Relaxed point defects in RhSbSe (P213)

Each is one defect in a periodic cell, named by the atoms that it adds and removes. Nearby atoms may have rearranged, and its site needn't be the most stable one. Unless it was free, the lattice is the bulk crystal's, which may come from another functional.

One Se vacancy (Rh16Sb16Se15), loosely relaxed in r2SCAN:
47
Lattice="6.2243 -6.2243 -6.2243 6.2243 6.2243 -6.2243 6.2243 -6.2243 6.2243" pbc="T T T"
Sb 13.193 -0.801 -10.191
Sb 10.107 -2.329 -8.532
Rh 13.969 -1.586 -7.794
Rh 10.922 1.524 -7.814
Se 11.646 -0.817 -7.04
Sb 8.548 0.776 -7.024
Sb 11.647 -3.888 -5.428
Se 8.541 -2.332 -5.413
Se 14.747 -2.32 -5.443
Se 8.531 3.886 -5.441
Rh 7.793 -4.657 -4.677
Rh 14.025 -4.646 -4.672
Rh 10.881 -1.511 -4.664
Rh 7.802 1.576 -4.663
Sb 13.225 -7.005 -3.913
Se 10.122 -5.401 -3.897
Se 16.342 -5.432 -3.926
Sb 7.028 -0.8 -3.902
Sb 13.232 -0.789 -3.902
Se 10.121 0.82 -3.939
Sb 10.118 -8.515 -2.343
Se 7.058 -3.898 -2.341
Se 13.267 -3.942 -2.34
Sb 3.91 -2.333 -2.331
Se 7.023 2.302 -2.332
Sb 10.431 -2.068 -2.028
Rh 10.927 -4.677 -1.566
Rh 13.984 -1.654 -1.573
Rh 4.668 1.52 -1.586
Rh 13.968 -7.806 -1.537
Rh 7.786 -1.567 -1.528
Se 11.66 -7.031 -0.779
Sb 8.555 -5.434 -0.816
Se 5.414 -0.805 -0.81
Sb 2.276 0.74 -0.82
Sb 8.568 0.788 -0.807
Sb 11.645 -10.158 0.743
Sb 5.44 -3.899 0.771
Sb 11.656 -3.884 0.787
Se 8.505 -2.331 0.812
Rh 10.86 -7.766 1.536
Rh 10.785 -1.551 1.549
Rh 4.639 -1.525 1.517
Rh 7.801 -4.65 1.559
Se 10.137 -5.441 2.298
Se 7.016 -3.916 3.882
Rh 4.672 -4.653 4.564

One Se vacancy (Rh16Sb16Se15, charge +2), loosely relaxed in r2SCAN:
47
Lattice="6.2243 -6.2243 -6.2243 6.2243 6.2243 -6.2243 6.2243 -6.2243 6.2243" pbc="T T T"
Sb 13.207 -0.798 -10.172
Sb 10.108 -2.328 -8.498
Rh 13.981 -1.59 -7.774
Rh 7.828 4.571 -7.775
Sb 14.816 -5.417 -7.02
Se 11.662 -0.797 -7.016
Sb 8.552 0.78 -7.02
Sb 11.67 -3.899 -5.445
Se 8.521 -2.327 -5.426
Se 14.742 -2.315 -5.432
Sb 5.446 2.367 -5.398
Se 8.556 3.888 -5.439
Rh 10.879 -7.74 -4.702
Rh 7.795 -4.654 -4.679
Rh 14.036 -4.635 -4.654
Rh 7.818 1.582 -4.661
Rh 17.017 -7.754 -4.614
Rh 10.873 -1.529 -4.65
Sb 13.24 -6.994 -3.916
Se 10.133 -5.408 -3.92
Se 16.349 -5.421 -3.907
Sb 7.014 -0.779 -3.908
Se 10.128 0.842 -3.915
Sb 10.059 -2.391 -2.395
Sb 10.117 -8.485 -2.346
Se 7.049 -3.921 -2.339
Se 13.295 -3.918 -2.335
Sb 3.952 -2.341 -2.335
Se 7.039 2.299 -2.324
Rh 4.7 -4.696 -1.573
Rh 10.943 -4.64 -1.56
Rh 4.691 1.531 -1.602
Rh 13.974 -7.802 -1.54
Rh 7.794 -1.581 -1.535
Se 11.655 -7.005 -0.784
Sb 8.555 -5.443 -0.797
Se 5.428 -0.788 -0.793
Sb 2.286 0.758 -0.823
Sb 11.65 -10.144 0.749
Sb 5.443 -3.899 0.783
Se 8.529 -2.33 0.836
Rh 10.86 -7.749 1.539
Rh 7.802 -4.644 1.563
Sb 7.035 -7.007 2.347
Se 10.138 -5.43 2.298
Se 7.021 -3.889 3.881
Rh 4.686 -4.603 4.566

One Se vacancy (Rh16Sb16Se15, charge +1, atomic moments summing to 0.6 μB), loosely relaxed in r2SCAN:
47
Lattice="6.2243 -6.2243 -6.2243 6.2243 6.2243 -6.2243 6.2243 -6.2243 6.2243" pbc="T T T"
Sb 13.194 -0.807 -10.195
Sb 10.106 -2.335 -8.527
Rh 13.97 -1.591 -7.793
Rh 10.92 1.521 -7.818
Se 11.652 -0.807 -7.042
Sb 8.546 0.776 -7.029
Se 8.538 3.882 -5.457
Sb 11.658 -3.891 -5.442
Se 8.518 -2.332 -5.434
Se 14.741 -2.32 -5.447
Sb 5.435 2.348 -5.434
Rh 17.008 -7.77 -4.656
Rh 7.791 -4.661 -4.684
Rh 14.03 -4.644 -4.673
Rh 10.862 -1.513 -4.68
Rh 7.806 1.579 -4.668
Sb 13.223 -7.002 -3.927
Se 10.124 -5.411 -3.923
Se 16.342 -5.435 -3.925
Sb 7.015 -0.789 -3.913
Sb 13.231 -0.791 -3.903
Se 10.122 0.835 -3.935
Sb 10.113 -8.498 -2.358
Se 7.049 -3.918 -2.345
Se 13.278 -3.935 -2.346
Sb 3.933 -2.343 -2.346
Sb 10.191 -2.274 -2.272
Se 7.027 2.298 -2.334
Rh 13.971 -7.805 -1.553
Rh 10.935 -4.683 -1.573
Rh 14.023 -1.657 -1.578
Rh 4.676 1.523 -1.597
Rh 7.776 -1.579 -1.539
Se 11.66 -7.026 -0.79
Sb 8.554 -5.447 -0.811
Se 5.416 -0.797 -0.809
Sb 2.277 0.745 -0.829
Sb 8.578 0.79 -0.812
Sb 11.645 -10.158 0.739
Sb 5.439 -3.902 0.764
Se 8.511 -2.335 0.817
Rh 10.856 -7.758 1.525
Rh 4.637 -1.526 1.504
Rh 7.797 -4.654 1.554
Se 10.135 -5.437 2.292
Se 7.015 -3.906 3.872
Rh 4.675 -4.626 4.558

One Se vacancy (Rh16Sb16Se15, charge +2), relaxed in HSE06:
47
Lattice="6.2243 -6.2243 -6.2243 6.2243 6.2243 -6.2243 6.2243 -6.2243 6.2243" pbc="T T T"
Sb 13.22 -0.807 -10.166
Sb 10.11 -2.328 -8.478
Rh 13.981 -1.585 -7.766
Rh 10.922 1.525 -7.798
Rh 7.863 4.577 -7.797
Sb 14.799 -5.41 -7.026
Se 11.656 -0.797 -7.02
Sb 8.548 0.789 -7.015
Sb 11.67 -3.898 -5.442
Se 8.508 -2.324 -5.425
Se 14.744 -2.317 -5.425
Sb 5.441 2.342 -5.396
Se 8.552 3.891 -5.443
Rh 7.795 -4.654 -4.672
Rh 14.035 -4.639 -4.654
Rh 10.862 -1.531 -4.662
Rh 7.82 1.586 -4.652
Rh 17.022 -7.778 -4.585
Sb 13.245 -7 -3.923
Se 10.14 -5.406 -3.932
Se 16.349 -5.428 -3.911
Sb 7.016 -0.777 -3.915
Se 10.136 0.849 -3.917
Sb 10.03 -2.425 -2.428
Se 13.241 -10.108 -2.335
Sb 10.116 -8.458 -2.347
Se 7.056 -3.929 -2.327
Se 13.306 -3.919 -2.33
Sb 3.975 -2.34 -2.334
Se 7.039 2.304 -2.316
Rh 10.89 -10.789 -1.654
Rh 10.941 -4.65 -1.57
Rh 4.692 1.531 -1.596
Rh 13.977 -7.792 -1.543
Rh 7.789 -1.584 -1.544
Se 11.655 -7.009 -0.789
Sb 8.557 -5.44 -0.787
Se 5.427 -0.789 -0.801
Sb 2.285 0.774 -0.828
Sb 11.642 -10.143 0.764
Sb 5.443 -3.906 0.785
Se 8.527 -2.326 0.838
Rh 10.863 -7.749 1.536
Rh 4.658 -1.523 1.518
Rh 7.805 -4.639 1.574
Sb 7.036 -7.013 2.327
Se 10.141 -5.431 2.3

One Se vacancy (Rh16Sb16Se15, charge +1, atomic moments summing to 0.6 μB), relaxed in HSE06:
47
Lattice="6.2243 -6.2243 -6.2243 6.2243 6.2243 -6.2243 6.2243 -6.2243 6.2243" pbc="T T T"
Sb 13.204 -0.813 -10.185
Sb 10.104 -2.327 -8.51
Rh 13.979 -1.592 -7.787
Rh 10.918 1.518 -7.817
Rh 7.827 4.564 -7.803
Se 11.654 -0.809 -7.053
Sb 8.542 0.781 -7.034
Sb 11.647 -3.901 -5.441
Se 8.521 -2.334 -5.429
Se 14.739 -2.325 -5.439
Sb 5.426 2.332 -5.422
Se 8.538 3.88 -5.443
Rh 7.786 -4.663 -4.682
Rh 14.02 -4.649 -4.671
Rh 10.876 -1.516 -4.691
Rh 7.8 1.57 -4.669
Rh 17.007 -7.781 -4.633
Sb 13.231 -7.008 -3.926
Se 10.125 -5.414 -3.925
Se 16.342 -5.429 -3.931
Sb 7.02 -0.802 -3.92
Se 10.126 0.834 -3.949
Sb 10.119 -8.482 -2.359
Se 7.05 -3.914 -2.341
Se 13.284 -3.936 -2.341
Sb 3.95 -2.342 -2.342
Sb 10.181 -2.281 -2.287
Se 7.027 2.3 -2.334
Rh 10.933 -4.683 -1.572
Rh 4.673 1.527 -1.605
Rh 13.967 -7.801 -1.545
Rh 7.772 -1.571 -1.537
Se 11.651 -7.028 -0.793
Sb 8.547 -5.437 -0.818
Se 5.408 -0.793 -0.82
Sb 2.276 0.758 -0.836
Sb 8.563 0.808 -0.816
Sb 11.638 -10.153 0.741
Sb 5.437 -3.905 0.766
Se 8.506 -2.334 0.821
Rh 10.857 -7.761 1.524
Rh 4.647 -1.525 1.5
Rh 7.794 -4.654 1.556
Sb 7.027 -7.024 2.316
Se 10.134 -5.44 2.286
Se 7.017 -3.901 3.877
Rh 4.662 -4.601 4.548

One Se vacancy (Rh16Sb16Se15), relaxed in HSE06:
47
Lattice="6.2243 -6.2243 -6.2243 6.2243 6.2243 -6.2243 6.2243 -6.2243 6.2243" pbc="T T T"
Sb 13.202 -0.81 -10.182
Sb 10.111 -2.322 -8.522
Rh 13.976 -1.586 -7.786
Rh 10.92 1.524 -7.816
Se 11.647 -0.816 -7.052
Sb 8.542 0.784 -7.031
Sb 11.64 -3.895 -5.424
Se 8.535 -2.331 -5.406
Se 14.745 -2.322 -5.432
Se 8.527 3.885 -5.431
Rh 7.789 -4.661 -4.673
Rh 14.022 -4.648 -4.666
Rh 10.889 -1.51 -4.677
Rh 7.797 1.571 -4.662
Sb 13.228 -7.009 -3.913
Se 10.124 -5.404 -3.904
Se 16.347 -5.428 -3.932
Sb 7.031 -0.807 -3.899
Sb 13.24 -0.797 -3.906
Se 10.126 0.822 -3.95
Sb 10.123 -8.498 -2.344
Se 7.062 -3.898 -2.333
Se 13.268 -3.94 -2.334
Sb 3.924 -2.33 -2.328
Se 7.027 2.305 -2.329
Sb 10.409 -2.104 -2.058
Rh 10.929 -4.685 -1.566
Rh 14.007 -1.655 -1.579
Rh 4.668 1.525 -1.591
Rh 13.972 -7.802 -1.532
Rh 7.782 -1.562 -1.515
Se 11.66 -7.04 -0.781
Sb 8.551 -5.427 -0.818
Se 5.405 -0.802 -0.818
Sb 2.276 0.754 -0.825
Sb 8.56 0.802 -0.809
Sb 11.64 -10.154 0.745
Sb 5.437 -3.903 0.772
Sb 11.651 -3.893 0.788
Se 8.5 -2.332 0.823
Rh 10.861 -7.765 1.534
Rh 4.643 -1.527 1.512
Rh 7.796 -4.654 1.564
Rh 10.785 -1.56 1.56
Se 10.14 -5.437 2.292
Se 7.02 -3.91 3.888
Rh 4.662 -4.63 4.555
